Relaxed crystal structures

Bi2FeO5 (P21), relaxed in r2SCAN+U:
{"group": "P2_1", "cell": {"a": 5.571, "b": 5.408, "c": 8.11, "beta": 109.83}, "sites": [["Bi", "2a", 0.0414, 0, 0.1705], ["Bi", "2a", 0.3764, 0.0015, 0.8294], ["Fe", "2a", 0.3164, 0.5182, 0.5015], ["O", "2a", 0.0751, 0.6399, 0.3015], ["O", "2a", 0.2234, 0.7916, 0.0005], ["O", "2a", 0.2316, 0.6051, 0.6964], ["O", "2a", 0.2824, 0.2857, 0.0072], ["O", "2a", 0.3696, 0.1865, 0.4529]]}

Bi2FeO6 (P-3), relaxed in r2SCAN+U:
{"group": "P-3", "cell": {"a": 5.357, "c": 9.489}, "sites": [["Bi", "1a", 0, 0, 0], ["Bi", "1b", 0, 0, 0.5], ["Bi", "2d", "1/3", "2/3", 0.2416], ["Fe", "2d", "1/3", "2/3", 0.7512], ["O", "6g", 0.011, 0.3684, 0.6425], ["O", "6g", 0.0133, 0.6701, 0.8755]]}

Bi4Fe3O12 (I-43d), relaxed in r2SCAN+U:
{"group": "I-43d", "cell": {"a": 10.297}, "sites": [["Bi", "16c", 0.0878, 0.0878, 0.0878], ["Fe", "12a", 0.375, 0, 0.25], ["O", "48e", 0.0982, 0.1227, 0.3062]]}

Bi2FeO5 (Pmc21), relaxed in r2SCAN+U:
{"group": "Pmc2_1", "cell": {"a": 3.777, "b": 11.002, "c": 11.2}, "sites": [["Bi", "2a", 0, 0.0328, 0], ["Bi", "2a", 0, 0.3228, 0.4537], ["Bi", "2b", 0.5, 0.1923, 0.725], ["Bi", "2b", 0.5, 0.4544, 0.1609], ["Fe", "2a", 0, 0.3771, 0.8826], ["Fe", "2b", 0.5, 0.128, 0.2748], ["O", "2a", 0, 0.1297, 0.2815], ["O", "2a", 0, 0.1488, 0.5622], ["O", "2a", 0, 0.2113, 0.833], ["O", "2a", 0, 0.4582, 0.0271], ["O", "2a", 0, 0.4883, 0.2761], ["O", "2b", 0.5, 0.0057, 0.8867], ["O", "2b", 0.5, 0.0832, 0.1119], ["O", "2b", 0.5, 0.2827, 0.3494], ["O", "2b", 0.5, 0.3574, 0.6113], ["O", "2b", 0.5, 0.3581, 0.8681]]}

Bi2FeO5 (P4212), relaxed in r2SCAN+U:
{"group": "P42_12", "cell": {"a": 8.529, "c": 5.732}, "sites": [["Bi", "4e", 0.1491, 0.1491, 0], ["Bi", "4f", 0.3492, 0.3492, 0.5], ["Fe", "2c", 0, 0.5, 0.3252], ["Fe", "2c", 0, 0.5, 0.8648], ["O", "4d", 0, 0, 0.2457], ["O", "8g", 0.0739, 0.7003, 0.8642], ["O", "8g", 0.0761, 0.3008, 0.3514]]}

Bi4Fe2O9 (P-421c), relaxed in r2SCAN+U:
{"group": "P-42_1c", "cell": {"a": 8.462, "c": 6.087}, "sites": [["Bi", "8e", 0.1645, 0.8436, 0.2163], ["Fe", "4d", 0.5, 0, 0.0753], ["O", "8e", 0.3022, 0.093, 0.0851], ["O", "8e", 0.4037, 0.803, 0.087], ["O", "2a", 0, 0, 0]]}

Bi2Fe2O7 (P1), relaxed in r2SCAN+U:
{"group": "P1", "cell": {"a": 7.259, "b": 7.278, "c": 7.301, "alpha": 60.45, "beta": 89.82, "gamma": 60.34}, "sites": [["Bi", "1a", 0, 0, 0], ["Bi", "1a", 0.0251, 0.4981, 0.5291], ["Bi", "1a", 0.1345, 0.3952, 0.0835], ["Bi", "1a", 0.5492, 0.9005, 0.0053], ["Fe", "1a", 0.0624, 0.9336, 0.5377], ["Fe", "1a", 0.5575, 0.4305, 0.5361], ["Fe", "1a", 0.5635, 0.9258, 0.5401], ["Fe", "1a", 0.5652, 0.4266, 0.0435], ["O", "1a", 0.1502, 0.2383, 0.8957], ["O", "1a", 0.2332, 0.6731, 0.4723], ["O", "1a", 0.2457, 0.0737, 0.4423], ["O", "1a", 0.2478, 0.6522, 0.8762], ["O", "1a", 0.4949, 0.19, 0.2212], ["O", "1a", 0.5002, 0.1553, 0.6283], ["O", "1a", 0.5102, 0.5615, 0.2171], ["O", "1a", 0.6081, 0.6869, 0.8567], ["O", "1a", 0.6378, 0.2889, 0.8652], ["O", "1a", 0.6411, 0.6802, 0.4704], ["O", "1a", 0.876, 0.19, 0.2056], ["O", "1a", 0.8775, 0.7918, 0.6038], ["O", "1a", 0.8939, 0.168, 0.629], ["O", "1a", 0.91, 0.7028, 0.1274]]}
